Relaxed surfaces of Ti4Pd20AgAu11In4 (P2)

Miller indices refer to the conventional cell with roughly a = 9.7 Å, b = 5.8 Å, c = 23.2 Å, beta = 96.0°. A slab's termination, or an adsorbate's site, needn't be the most stable one. Unless it was free, the lattice is the bulk crystal's, which may come from another functional.

A (001) slab with O added as an adsorbate (2 Ag, 22 Au, 8 In, 1 O, 40 Pd and 8 Ti atoms), relaxed in r2SCAN with the first 64 atoms held:
81
Lattice="5.758 0 0 0 9.6507 0 0 0 35.5922" pbc="T T F"
Au 1.457 2.148 6.063
Au 5.725 4.504 6.062
Au 1.436 6.893 6.073
Au 5.687 9.328 6.078
Pd 4.211 2.144 6.217
Pd 4.26 6.837 6.185
Pd 2.826 9.38 6.212
Ti 2.908 4.52 6.449
Ti 2.876 1.231 8.263
Pd 1.461 3.705 8.443
Pd 2.81 6.133 8.431
Au 5.735 1.341 8.498
Pd 4.251 3.724 8.474
In 5.68 6.16 8.453
Pd 1.417 8.628 8.477
Pd 4.249 8.639 8.466
Au 2.83 2.969 10.731
In 2.838 7.846 10.7
Pd 1.381 0.616 10.802
Pd 4.27 0.623 10.786
Pd 1.372 5.444 10.764
Pd 4.269 5.445 10.804
Au 5.709 7.897 10.827
In 5.713 3.044 10.865
In 2.801 4.708 13.04
Pd 1.348 2.258 13.112
Pd 4.303 2.253 13.106
Pd 1.354 7.154 13.105
Pd 4.342 7.165 13.128
Au 2.829 9.543 13.064
Ti 5.75 9.623 13.132
Pd 5.71 4.763 13.171
Ti 0.056 6.403 15.311
Pd 1.304 8.772 15.333
Ag 2.78 1.547 15.404
Pd 5.71 1.558 15.399
Pd 1.336 3.991 15.448
Au 4.331 3.952 15.429
Au 2.828 6.397 15.375
Au 4.309 8.791 15.37
Pd 1.336 5.66 17.644
Au 4.309 0.859 17.722
Au 2.828 3.254 17.718
Au 4.331 5.699 17.664
Ag 2.78 8.103 17.688
Pd 5.71 8.093 17.693
Pd 1.304 0.879 17.759
Ti 0.056 3.247 17.781
Pd 5.71 4.888 19.922
Ti 5.75 0.028 19.96
Au 2.829 0.107 20.029
Pd 1.354 2.497 19.988
Pd 4.342 2.486 19.964
Pd 1.348 7.393 19.98
Pd 4.303 7.398 19.987
In 2.801 4.943 20.052
In 5.713 6.606 22.227
Au 5.709 1.754 22.265
Pd 1.372 4.206 22.328
Pd 4.269 4.206 22.288
Pd 1.381 9.035 22.29
Pd 4.27 9.028 22.306
In 2.838 1.805 22.392
Au 2.83 6.682 22.362
Pd 1.443 0.999 24.599
Pd 4.273 1.017 24.632
Pd 2.827 3.526 24.645
In 5.678 3.497 24.632
Pd 4.243 5.913 24.622
Pd 1.434 5.952 24.615
Au 5.741 8.305 24.578
Ti 2.903 8.387 24.795
Ti 2.958 5.129 26.849
Pd 4.275 7.519 26.84
Pd 2.875 0.24 26.862
Au 1.485 2.657 26.918
Pd 4.333 2.703 26.89
Au 5.729 0.285 27.016
Au 0.184 5.14 27.017
Au 1.507 7.542 27.017
O 3.88 4.597 28.175

A (001) slab with O2H added as an adsorbate (2 Ag, 22 Au, 1 H, 8 In, 2 O, 40 Pd and 8 Ti atoms), relaxed in r2SCAN with the first 64 atoms held:
83
Lattice="5.758 0 0 0 9.6507 0 0 0 35.5922" pbc="T T F"
Au 1.457 2.148 6.063
Au 5.725 4.504 6.062
Au 1.436 6.893 6.073
Au 5.687 9.328 6.078
Pd 4.211 2.144 6.217
Pd 4.26 6.837 6.185
Pd 2.826 9.38 6.212
Ti 2.908 4.52 6.449
Ti 2.876 1.231 8.263
Pd 1.461 3.705 8.443
Pd 2.81 6.133 8.431
Au 5.735 1.341 8.498
Pd 4.251 3.724 8.474
In 5.68 6.16 8.453
Pd 1.417 8.628 8.477
Pd 4.249 8.639 8.466
Au 2.83 2.969 10.731
In 2.838 7.846 10.7
Pd 1.381 0.616 10.802
Pd 4.27 0.623 10.786
Pd 1.372 5.444 10.764
Pd 4.269 5.445 10.804
Au 5.709 7.897 10.827
In 5.713 3.044 10.865
In 2.801 4.708 13.04
Pd 1.348 2.258 13.112
Pd 4.303 2.253 13.106
Pd 1.354 7.154 13.105
Pd 4.342 7.165 13.128
Au 2.829 9.543 13.064
Ti 5.75 9.623 13.132
Pd 5.71 4.763 13.171
Ti 0.056 6.403 15.311
Pd 1.304 8.772 15.333
Ag 2.78 1.547 15.404
Pd 5.71 1.558 15.399
Pd 1.336 3.991 15.448
Au 4.331 3.952 15.429
Au 2.828 6.397 15.375
Au 4.309 8.791 15.37
Pd 1.336 5.66 17.644
Au 4.309 0.859 17.722
Au 2.828 3.254 17.718
Au 4.331 5.699 17.664
Ag 2.78 8.103 17.688
Pd 5.71 8.093 17.693
Pd 1.304 0.879 17.759
Ti 0.056 3.247 17.781
Pd 5.71 4.888 19.922
Ti 5.75 0.028 19.96
Au 2.829 0.107 20.029
Pd 1.354 2.497 19.988
Pd 4.342 2.486 19.964
Pd 1.348 7.393 19.98
Pd 4.303 7.398 19.987
In 2.801 4.943 20.052
In 5.713 6.606 22.227
Au 5.709 1.754 22.265
Pd 1.372 4.206 22.328
Pd 4.269 4.206 22.288
Pd 1.381 9.035 22.29
Pd 4.27 9.028 22.306
In 2.838 1.805 22.392
Au 2.83 6.682 22.362
Pd 1.419 0.997 24.607
Pd 4.245 1 24.616
Pd 2.811 3.509 24.644
In 5.685 3.491 24.596
Pd 4.231 5.909 24.644
Au 5.719 8.297 24.571
Pd 1.487 5.951 24.659
Ti 2.893 8.396 24.784
Pd 4.304 2.782 26.849
Pd 4.226 7.542 26.845
Pd 2.838 0.288 26.868
Au 0.02 5.135 26.931
Au 1.421 7.57 26.941
Au 5.681 0.327 27.019
Au 1.44 2.717 26.955
Ti 2.937 5.119 27.047
O 3.037 5.945 28.705
O 3.106 4.492 29.111
H 4.065 4.374 29.258

A (001) slab with O2H added as an adsorbate (2 Ag, 22 Au, 1 H, 8 In, 2 O, 40 Pd and 8 Ti atoms), relaxed in r2SCAN with the first 64 atoms held:
83
Lattice="5.758 0 0 0 9.6507 0 0 0 35.5922" pbc="T T F"
Au 1.457 2.148 6.063
Au 5.725 4.504 6.062
Au 1.436 6.893 6.073
Au 5.687 9.328 6.078
Pd 4.211 2.144 6.217
Pd 4.26 6.837 6.185
Pd 2.826 9.38 6.212
Ti 2.908 4.52 6.449
Ti 2.876 1.231 8.263
Pd 1.461 3.705 8.443
Pd 2.81 6.133 8.431
Au 5.735 1.341 8.498
Pd 4.251 3.724 8.474
In 5.68 6.16 8.453
Pd 1.417 8.628 8.477
Pd 4.249 8.639 8.466
Au 2.83 2.969 10.731
In 2.838 7.846 10.7
Pd 1.381 0.616 10.802
Pd 4.27 0.623 10.786
Pd 1.372 5.444 10.764
Pd 4.269 5.445 10.804
Au 5.709 7.897 10.827
In 5.713 3.044 10.865
In 2.801 4.708 13.04
Pd 1.348 2.258 13.112
Pd 4.303 2.253 13.106
Pd 1.354 7.154 13.105
Pd 4.342 7.165 13.128
Au 2.829 9.543 13.064
Ti 5.75 9.623 13.132
Pd 5.71 4.763 13.171
Ti 0.056 6.403 15.311
Pd 1.304 8.772 15.333
Ag 2.78 1.547 15.404
Pd 5.71 1.558 15.399
Pd 1.336 3.991 15.448
Au 4.331 3.952 15.429
Au 2.828 6.397 15.375
Au 4.309 8.791 15.37
Pd 1.336 5.66 17.644
Au 4.309 0.859 17.722
Au 2.828 3.254 17.718
Au 4.331 5.699 17.664
Ag 2.78 8.103 17.688
Pd 5.71 8.093 17.693
Pd 1.304 0.879 17.759
Ti 0.056 3.247 17.781
Pd 5.71 4.888 19.922
Ti 5.75 0.028 19.96
Au 2.829 0.107 20.029
Pd 1.354 2.497 19.988
Pd 4.342 2.486 19.964
Pd 1.348 7.393 19.98
Pd 4.303 7.398 19.987
In 2.801 4.943 20.052
In 5.713 6.606 22.227
Au 5.709 1.754 22.265
Pd 1.372 4.206 22.328
Pd 4.269 4.206 22.288
Pd 1.381 9.035 22.29
Pd 4.27 9.028 22.306
In 2.838 1.805 22.392
Au 2.83 6.682 22.362
Pd 1.418 1.005 24.606
Pd 4.237 1.004 24.618
In 5.675 3.484 24.605
Pd 4.251 5.924 24.61
Au 5.724 8.306 24.577
Pd 2.809 3.526 24.671
Pd 1.484 5.955 24.657
Ti 2.885 8.387 24.79
Pd 2.825 0.259 26.866
Pd 4.274 2.763 26.875
Au 5.736 5.12 26.938
Pd 4.211 7.505 26.854
Au 5.67 0.295 27.01
Au 1.41 2.694 26.962
Ti 2.923 5.079 26.96
Au 1.426 7.527 26.968
O 2.787 5.05 28.741
H 1.272 4.18 29.376
O 2.022 4.617 29.828

A (001) slab (2 Ag, 22 Au, 8 In, 40 Pd and 8 Ti atoms), relaxed in r2SCAN with the first 64 atoms held:
80
Lattice="5.758 0 0 0 9.6507 0 0 0 35.5922" pbc="T T F"
Au 1.457 2.148 6.063
Au 5.725 4.504 6.062
Au 1.436 6.893 6.073
Au 5.687 9.328 6.078
Pd 4.211 2.144 6.217
Pd 4.26 6.837 6.185
Pd 2.826 9.38 6.212
Ti 2.908 4.52 6.449
Ti 2.876 1.231 8.263
Pd 1.461 3.705 8.443
Pd 2.81 6.133 8.431
Au 5.735 1.341 8.498
Pd 4.251 3.724 8.474
In 5.68 6.16 8.453
Pd 1.417 8.628 8.477
Pd 4.249 8.639 8.466
Au 2.83 2.969 10.731
In 2.838 7.846 10.7
Pd 1.381 0.616 10.802
Pd 4.27 0.623 10.786
Pd 1.372 5.444 10.764
Pd 4.269 5.445 10.804
Au 5.709 7.897 10.827
In 5.713 3.044 10.865
In 2.801 4.708 13.04
Pd 1.348 2.258 13.112
Pd 4.303 2.253 13.106
Pd 1.354 7.154 13.105
Pd 4.342 7.165 13.128
Au 2.829 9.543 13.064
Ti 5.75 9.623 13.132
Pd 5.71 4.763 13.171
Ti 0.056 6.403 15.311
Pd 1.304 8.772 15.333
Ag 2.78 1.547 15.404
Pd 5.71 1.558 15.399
Pd 1.336 3.991 15.448
Au 4.331 3.952 15.429
Au 2.828 6.397 15.375
Au 4.309 8.791 15.37
Pd 1.336 5.66 17.644
Au 4.309 0.859 17.722
Au 2.828 3.254 17.718
Au 4.331 5.699 17.664
Ag 2.78 8.103 17.688
Pd 5.71 8.093 17.693
Pd 1.304 0.879 17.759
Ti 0.056 3.247 17.781
Pd 5.71 4.888 19.922
Ti 5.75 0.028 19.96
Au 2.829 0.107 20.029
Pd 1.354 2.497 19.988
Pd 4.342 2.486 19.964
Pd 1.348 7.393 19.98
Pd 4.303 7.398 19.987
In 2.801 4.943 20.052
In 5.713 6.606 22.227
Au 5.709 1.754 22.265
Pd 1.372 4.206 22.328
Pd 4.269 4.206 22.288
Pd 1.381 9.035 22.29
Pd 4.27 9.028 22.306
In 2.838 1.805 22.392
Au 2.83 6.682 22.362
Pd 1.414 1.024 24.612
Pd 4.247 1.014 24.622
In 5.678 3.49 24.64
Pd 1.458 5.95 24.645
Pd 4.249 5.928 24.616
Au 5.732 8.31 24.596
Pd 2.809 3.516 24.657
Ti 2.871 8.419 24.825
Ti 2.91 5.123 26.641
Pd 2.826 0.26 26.875
Pd 4.256 2.814 26.905
Pd 4.209 7.493 26.878
Au 5.684 0.322 27.011
Au 1.435 2.753 27.016
Au 5.729 5.142 27.031
Au 1.453 7.5 27.032
